Relaxed surfaces of NaNTi2O2 (P-3m1)

Miller indices refer to the conventional cell with roughly a = 3.0 Å, c = 7.8 Å. A slab's termination, or an adsorbate's site, needn't be the most stable one. Unless it was free, the lattice is the bulk crystal's, which may come from another functional.

A (01-12) slab (5 N, 5 Na, 10 O and 10 Ti atoms), relaxed in r2SCAN:
30
Lattice="2.9958 0 0 0 9.3827 0 0 0 23.7755" pbc="T T F"
Na 0 3.249 7.376
O 1.498 5.154 7.41
N 1.498 7.903 7.519
O 1.498 1.398 7.66
Ti 0 6.479 7.686
Ti 0 9.334 7.775
O 0 6.451 9.591
Ti 1.498 1.424 9.749
Na 1.498 4.613 9.709
Ti 1.498 7.963 9.703
N 0 9.379 9.767
O 0 2.857 9.862
O 1.498 7.912 11.785
Ti 0 9.355 11.802
N 1.498 1.435 11.888
Na 0 6.126 11.888
Ti 0 2.897 11.974
O 1.498 4.34 11.99
O 0 0.012 13.913
Ti 1.498 1.446 14.027
N 0 2.873 14.009
Ti 1.498 4.289 14.073
Na 1.498 7.639 14.067
O 0 5.801 14.184
Ti 0 2.918 16.001
O 1.498 1.472 16.116
Ti 0 5.773 16.089
N 1.498 4.349 16.257
O 1.498 7.099 16.366
Na 0 9.003 16.4

A (0001) slab (4 N, 4 Na, 8 O and 8 Ti atoms), relaxed in r2SCAN:
24
Lattice="2.9958 0 0 0 5.1888 0 0 0 30.4547" pbc="T T F"
Na 0 0.017 7.516
O 0 1.701 9.05
O 1.498 4.351 9.003
Ti 0 3.435 10.095
Ti 1.498 0.888 10.151
N 1.498 2.603 11.312
N 0 5.178 11.317
Ti 0 1.731 12.487
Ti 1.498 4.315 12.484
O 1.498 0.864 13.643
O 0 3.461 13.646
Na 0 0.001 15.226
Na 1.498 2.593 15.229
O 0 1.731 16.812
O 1.498 4.323 16.809
Ti 1.498 0.864 17.968
Ti 0 3.468 17.971
N 1.498 2.605 19.138
N 0 5.18 19.143
Ti 0 1.706 20.303
Ti 1.498 4.348 20.36
O 1.498 0.893 21.405
O 0 3.432 21.451
Na 1.498 2.577 22.939

A (01-11) slab (10 N, 10 Na, 20 O and 20 Ti atoms), relaxed in r2SCAN:
60
Lattice="5.9915 0 0 -1.4979 8.2366 0 0 0 27.1317" pbc="T T F"
Na 0.003 4.085 7.192
O 1.471 5.702 7.723
O 4.519 5.682 7.743
Ti 3 6.779 8.339
Ti -0.004 6.857 8.383
N 3.004 0.003 8.613
N 5.981 0.001 8.577
Ti 1.499 1.294 9.229
Ti 4.49 1.281 9.22
O 0 2.726 9.35
O 2.996 2.682 9.506
Na 1.531 4.438 9.749
Na 4.461 4.433 9.755
O 0 6.26 10.194
O 2.996 6.255 10.176
Ti 1.497 7.684 10.721
Ti 4.494 7.689 10.703
N 4.491 0.798 11.145
N 1.5 0.8 11.152
Ti 0.001 2.172 11.527
Ti 2.995 2.175 11.527
O 1.498 3.543 11.987
O 4.493 3.54 11.988
Na -0.001 5.315 12.314
Na 2.997 5.317 12.318
O 1.499 7.086 12.702
O 4.493 7.091 12.698
Ti 1.496 0.237 13.101
Ti 4.496 0.237 13.097
N -0.001 1.636 13.559
N 2.996 1.633 13.573
Ti 1.5 3.032 14.031
Ti 4.492 3.032 14.034
O -0.001 4.419 14.43
O 2.997 4.414 14.434
Na 1.499 6.191 14.818
Na 4.492 6.188 14.813
O 0 7.963 15.145
O 2.996 7.966 15.144
Ti 0.001 1.094 15.605
Ti 2.995 1.097 15.605
N 1.496 2.469 15.98
N 4.496 2.471 15.986
Ti 0.001 3.821 16.411
Ti 2.995 3.816 16.429
O 1.498 5.245 16.937
O 4.494 5.251 16.955
Na -0.034 7.067 17.382
Na 3.028 7.072 17.377
O 0 0.586 17.626
O 2.996 0.543 17.782
Ti 1.497 1.975 17.903
Ti 4.497 1.988 17.912
N -0.008 3.265 18.518
N 3.007 3.268 18.554
Ti 1.502 4.649 18.748
Ti 4.489 4.726 18.793
O 0.027 5.803 19.409
O 2.97 5.823 19.389
Na 1.494 7.42 19.939

A (01-13) slab (12 N, 12 Na, 24 O and 24 Ti atoms), relaxed in r2SCAN:
72
Lattice="5.9915 0 0 -1.4979 11.0313 0 0 0 25.8512" pbc="T T F"
Na -0.003 2.392 7.314
O 1.482 0.886 7.896
O 4.509 0.88 7.892
N 0.007 9.121 8.293
N 2.988 9.118 8.289
Ti 4.493 10.536 8.284
Ti 1.498 10.604 8.254
O -0.002 6.41 8.732
O 2.997 6.417 8.749
Ti 1.498 7.78 8.741
Ti 4.493 7.762 8.749
Na 1.527 4.63 9.193
Na 4.463 4.627 9.193
O 0.001 2.875 9.656
O 2.994 2.865 9.755
Ti 1.513 1.43 9.918
Ti 4.479 1.434 9.925
N 0 0.01 10.202
N 2.996 0 10.192
Ti -0.004 9.614 10.419
Ti 2.999 9.612 10.414
O 1.497 8.125 10.628
O 4.495 8.117 10.635
Na 0.001 6.374 11.111
Na 2.994 6.382 11.121
O 1.498 4.685 11.585
O 4.494 4.686 11.58
Ti 0 3.256 11.781
Ti 2.995 3.259 11.795
N 1.496 1.836 11.998
N 4.496 1.836 11.992
Ti 0 0.388 12.209
Ti 2.997 0.401 12.21
O -0.002 10 12.459
O 2.998 9.999 12.458
Na 1.497 8.265 12.922
Na 4.495 8.258 12.929
O 0.002 6.523 13.392
O 2.994 6.524 13.394
Ti 1.498 5.103 13.642
Ti 4.493 5.09 13.641
N 0.002 3.656 13.854
N 2.994 3.655 13.859
Ti 1.498 2.235 14.07
Ti 4.494 2.232 14.056
O 0 0.807 14.266
O 2.996 0.805 14.271
Na -0.001 10.149 14.74
Na 2.997 10.141 14.73
O 1.497 8.406 15.216
O 4.495 8.397 15.223
Ti 0.004 6.909 15.433
Ti 2.992 6.911 15.437
N 1.498 5.481 15.649
N 4.493 5.491 15.659
Ti -0.015 4.061 15.933
Ti 3.01 4.057 15.926
O 4.495 2.626 16.096
O 1.497 2.617 16.196
Na -0.029 0.862 16.658
Na 3.026 0.865 16.658
Ti 4.494 8.742 17.11
Ti 1.498 8.761 17.102
O 0.002 10.113 17.12
O 2.995 10.106 17.102
Ti 4.493 5.919 17.597
Ti 1.498 5.987 17.567
N -0.007 7.402 17.558
N 3.003 7.405 17.562
O 0.016 4.606 17.955
O 2.98 4.611 17.959
Na 1.501 3.099 18.537

A (01-11) slab (5 N, 5 Na, 10 O and 10 Ti atoms), relaxed in r2SCAN with the first 12 atoms held:
30
Lattice="2.9958 0 0 -1.4979 8.2366 0 0 0 26.8094" pbc="T T F"
N 1.498 0.817 11.104
Ti 0 2.197 11.557
O 1.498 3.57 12.012
Na 0 5.344 12.335
O 1.498 7.118 12.657
Ti 1.498 0.255 13.113
N 0 1.634 13.566
Ti 1.498 3.014 14.019
O 0 4.387 14.475
Na 1.498 6.161 14.797
O 0 7.936 15.119
Ti 0 1.072 15.575
Na 0 4.028 7.098
O 1.498 5.647 7.739
Ti 0 6.847 8.37
N 0 0.009 8.592
Ti 1.498 1.324 9.161
O 0 2.749 9.478
Na 1.498 4.472 9.823
O 0 6.282 10.196
Ti 1.498 7.713 10.697
N 1.498 2.444 15.981
Ti 0 3.783 16.443
O 1.498 5.201 16.999
Na 0 7.035 17.532
O 0 0.53 17.607
Ti 1.498 1.885 17.882
N 0 3.166 18.505
Ti 1.498 4.641 18.831
O 0 5.63 19.406
